Relaxed structures: Nb2SbO7F

Biaxial strain was applied to Nb2SbO7F in the (001) plane. Positive strain is tensile. Indices refer to the conventional cell of the ordered crystal (Cmmm). The atoms and the rest of the lattice relaxed, so that the only stress is the imposed one.

Nb2SbO7F (Cmmm), unstable to distortion according to a learned potential, relaxed in PBEsol (VASP):
{"group": "Cmmm", "cell": {"a": 6.437, "b": 10.731, "c": 3.822}, "sites": [["F", "2b", 0, 0.5, 0], ["Nb", "4i", 0, 0.3044, 0], ["O", "2d", 0, 0, 0.5], ["O", "4j", 0, 0.3208, 0.5], ["O", "8p", 0.1873, 0.1492, 0], ["Sb", "2a", 0, 0, 0]]}

Nb2SbO7F (Cmmm), unstable to distortion according to a learned potential, relaxed in r2SCAN (VASP):
{"group": "Cmmm", "cell": {"a": 6.448, "b": 10.725, "c": 3.819}, "sites": [["F", "2b", 0, 0.5, 0], ["Nb", "4i", 0, 0.304, 0], ["O", "2d", 0, 0, 0.5], ["O", "4j", 0, 0.3206, 0.5], ["O", "8p", 0.1871, 0.1481, 0], ["Sb", "2a", 0, 0, 0]]}

Nb2SbO7F (Cmmm), -3% biaxial strain in the (001) plane, relaxed in HSE06 (VASP):
{"group": "Cmmm", "cell": {"a": 6.23, "b": 10.377, "c": 3.819}, "sites": [["F", "2b", 0, 0.5, 0], ["Nb", "4i", 0, 0.3047, 0], ["O", "2d", 0, 0, 0.5], ["O", "4j", 0, 0.3175, 0.5], ["O", "8p", 0.19, 0.1471, 0], ["Sb", "2a", 0, 0, 0]]}

Nb2SbO7F (Cmmm), -3% biaxial strain in the (001) plane, relaxed in PBEsol (VASP):
{"group": "Cmmm", "cell": {"a": 6.244, "b": 10.409, "c": 3.837}, "sites": [["F", "2b", 0, 0.5, 0], ["Nb", "4i", 0, 0.305, 0], ["O", "2d", 0, 0, 0.5], ["O", "4j", 0, 0.3185, 0.5], ["O", "8p", 0.19, 0.1476, 0], ["Sb", "2a", 0, 0, 0]]}

Nb2SbO7F (Cmmm), -3% biaxial strain in the (001) plane, relaxed in r2SCAN (VASP):
{"group": "Cmmm", "cell": {"a": 6.255, "b": 10.403, "c": 3.835}, "sites": [["F", "2b", 0, 0.5, 0], ["Nb", "4i", 0, 0.3048, 0], ["O", "2d", 0, 0, 0.5], ["O", "4j", 0, 0.3184, 0.5], ["O", "8p", 0.1899, 0.1466, 0], ["Sb", "2a", 0, 0, 0]]}

Nb2SbO7F (Cmmm), -1.5% biaxial strain in the (001) plane, relaxed in HSE06 (VASP):
{"group": "Cmmm", "cell": {"a": 6.326, "b": 10.537, "c": 3.81}, "sites": [["F", "2b", 0, 0.5, 0], ["Nb", "4i", 0, 0.3044, 0], ["O", "2d", 0, 0, 0.5], ["O", "4j", 0, 0.3186, 0.5], ["O", "8p", 0.1886, 0.1478, 0], ["Sb", "2a", 0, 0, 0]]}

Nb2SbO7F (Cmmm), -1.5% biaxial strain in the (001) plane, relaxed in PBEsol (VASP):
{"group": "Cmmm", "cell": {"a": 6.341, "b": 10.57, "c": 3.83}, "sites": [["F", "2b", 0, 0.5, 0], ["Nb", "4i", 0, 0.3048, 0], ["O", "2d", 0, 0, 0.5], ["O", "4j", 0, 0.3197, 0.5], ["O", "8p", 0.1887, 0.1484, 0], ["Sb", "2a", 0, 0, 0]]}

Nb2SbO7F (Cmmm), -1.5% biaxial strain in the (001) plane, relaxed in r2SCAN (VASP):
{"group": "Cmmm", "cell": {"a": 6.351, "b": 10.564, "c": 3.827}, "sites": [["F", "2b", 0, 0.5, 0], ["Nb", "4i", 0, 0.3045, 0], ["O", "2d", 0, 0, 0.5], ["O", "4j", 0, 0.3195, 0.5], ["O", "8p", 0.1885, 0.1473, 0], ["Sb", "2a", 0, 0, 0]]}

Nb2SbO7F (Cmmm), +1.5% biaxial strain in the (001) plane, relaxed in HSE06 (VASP):
{"group": "Cmmm", "cell": {"a": 6.519, "b": 10.858, "c": 3.793}, "sites": [["F", "2b", 0, 0.5, 0], ["Nb", "4i", 0, 0.303, 0], ["O", "2d", 0, 0, 0.5], ["O", "4j", 0, 0.3207, 0.5], ["O", "8p", 0.1854, 0.1493, 0], ["Sb", "2a", 0, 0, 0]]}

Nb2SbO7F (Cmmm), +1.5% biaxial strain in the (001) plane, relaxed in PBEsol (VASP):
{"group": "Cmmm", "cell": {"a": 6.534, "b": 10.892, "c": 3.814}, "sites": [["F", "2b", 0, 0.5, 0], ["Nb", "4i", 0, 0.3037, 0], ["O", "2d", 0, 0, 0.5], ["O", "4j", 0, 0.3217, 0.5], ["O", "8p", 0.1857, 0.1501, 0], ["Sb", "2a", 0, 0, 0]]}

Nb2SbO7F (Cmmm), +1.5% biaxial strain in the (001) plane, relaxed in r2SCAN (VASP):
{"group": "Cmmm", "cell": {"a": 6.545, "b": 10.886, "c": 3.81}, "sites": [["F", "2b", 0, 0.5, 0], ["Nb", "4i", 0, 0.3033, 0], ["O", "2d", 0, 0, 0.5], ["O", "4j", 0, 0.3215, 0.5], ["O", "8p", 0.1855, 0.1489, 0], ["Sb", "2a", 0, 0, 0]]}

Nb2SbO7F (Cmmm), +3% biaxial strain in the (001) plane, relaxed in HSE06 (VASP):
{"group": "Cmmm", "cell": {"a": 6.615, "b": 11.019, "c": 3.783}, "sites": [["F", "2b", 0, 0.5, 0], ["Nb", "4i", 0, 0.3018, 0], ["O", "2d", 0, 0, 0.5], ["O", "4j", 0, 0.3215, 0.5], ["O", "8p", 0.1835, 0.1502, 0], ["Sb", "2a", 0, 0, 0]]}

Nb2SbO7F (Cmmm), +3% biaxial strain in the (001) plane, relaxed in PBEsol (VASP):
{"group": "Cmmm", "cell": {"a": 6.63, "b": 11.053, "c": 3.806}, "sites": [["F", "2b", 0, 0.5, 0], ["Nb", "4i", 0, 0.3027, 0], ["O", "2d", 0, 0, 0.5], ["O", "4j", 0, 0.3224, 0.5], ["O", "8p", 0.184, 0.151, 0], ["Sb", "2a", 0, 0, 0]]}

Nb2SbO7F (Cmmm), +3% biaxial strain in the (001) plane, relaxed in r2SCAN (VASP):
{"group": "Cmmm", "cell": {"a": 6.641, "b": 11.047, "c": 3.801}, "sites": [["F", "2b", 0, 0.5, 0], ["Nb", "4i", 0, 0.3023, 0], ["O", "2d", 0, 0, 0.5], ["O", "4j", 0, 0.3222, 0.5], ["O", "8p", 0.1837, 0.1498, 0], ["Sb", "2a", 0, 0, 0]]}

Nb2SbO7F (Cmmm), +3% biaxial strain in the (001) plane, other dimensions held, relaxed in HSE06 (VASP):
{"group": "Cmmm", "cell": {"a": 6.615, "b": 11.019, "c": 3.802}, "sites": [["F", "2b", 0, 0.5, 0], ["Nb", "4i", 0, 0.3019, 0], ["O", "2d", 0, 0, 0.5], ["O", "4j", 0, 0.3202, 0.5], ["O", "8p", 0.1836, 0.1501, 0], ["Sb", "2a", 0, 0, 0]]}

Nb2SbO7F (Cmmm), +3% biaxial strain in the (001) plane, other dimensions held, relaxed in PBEsol (VASP):
{"group": "Cmmm", "cell": {"a": 6.63, "b": 11.053, "c": 3.822}, "sites": [["F", "2b", 0, 0.5, 0], ["Nb", "4i", 0, 0.3028, 0], ["O", "2d", 0, 0, 0.5], ["O", "4j", 0, 0.3213, 0.5], ["O", "8p", 0.1841, 0.151, 0], ["Sb", "2a", 0, 0, 0]]}

Nb2SbO7F (Cmmm), +3% biaxial strain in the (001) plane, other dimensions held, relaxed in r2SCAN (VASP):
{"group": "Cmmm", "cell": {"a": 6.641, "b": 11.047, "c": 3.819}, "sites": [["F", "2b", 0, 0.5, 0], ["Nb", "4i", 0, 0.3024, 0], ["O", "2d", 0, 0, 0.5], ["O", "4j", 0, 0.321, 0.5], ["O", "8p", 0.1838, 0.1498, 0], ["Sb", "2a", 0, 0, 0]]}
